Y3AuIn5 (P-62m)

This crystal was modelled from Y3NiIn5 (P-62m; itself a constructed crystal) by replacing Ni by Au.

PBEsol: plane-wave DFT (our DFT code), gave the structure
HSE06: hybrid DFT (our DFT code), relaxed for itself
MACE-MPA-0: machine-learned potential, relaxed for itself

Computing times, on virtual CPUs of a shared AMD EPYC server
Method | k-points | One run
PBEsol (our DFT code) | 5×5×7 | 38 s on 1 CPU
r2SCAN (our DFT code) | 5×5×7 | 47 s on 1 CPU
HSE06 (our DFT code) | 5×5×7 | 1.8 min on 6 CPUs
MACE-MPA-0 | n/a | under 1 s on 1 CPU
One run is the wall time to compute the 9-atom cell from scratch, at fixed geometry with those k-points, plus any analysis of its bands, orbitals and charges, which differs between methods.

HSE06 tends to make a metal's bands too wide and its moments too large, so a GGA is often nearer to measurement. The density of states is a broadened average over interpolated bands, and can be 20% or more from the value at the Fermi level itself.

Property | Method and value
Formation energy (eV/atom) | PBEsol gives −0.601, HSE06 gives −0.655, MACE-MPA-0 gives −0.537
Volume per atom (Å³) | PBEsol gives 23.80, HSE06 gives 24.55, MACE-MPA-0 gives 25.06
Bulk modulus (GPa) | PBEsol gives 73, HSE06 gives 69, MACE-MPA-0 gives 58
Density of states at E_F (states/eV per atom) | PBEsol gives 0.45, HSE06 gives 0.38
Shear modulus (GPa) | PBEsol gives 37, HSE06 gives 37, MACE-MPA-0 gives 28

It has no band gap in PBEsol, and the states at the Fermi level are mainly Y d and In p. It has none in HSE06 either. r2SCAN-L in the program VASP has no result, as it failed a test of convergence.

At 0 K, PBEsol finds no imaginary vibration at the zone centre.

The crystal is hexagonal (P-62m). Its primitive cell in JSON:
{"lattice_angstrom": [[7.4809, 0.0, 0.0], [-3.7404, 6.4786, 0.0], [0.0, 0.0, 4.4194]], "species": ["Au", "Y", "Y", "Y", "In", "In", "In", "In", "In"], "fractional": [[0.0, 0.0, 0.0], [0.4026, 0.0, 0.0], [0.5974, 0.5974, 0.0], [0.0, 0.4026, 0.0], [0.3333, 0.6667, 0.5], [0.6667, 0.3333, 0.5], [0.7538, 0.0, 0.5], [0.2462, 0.2462, 0.5], [0.0, 0.7538, 0.5]]}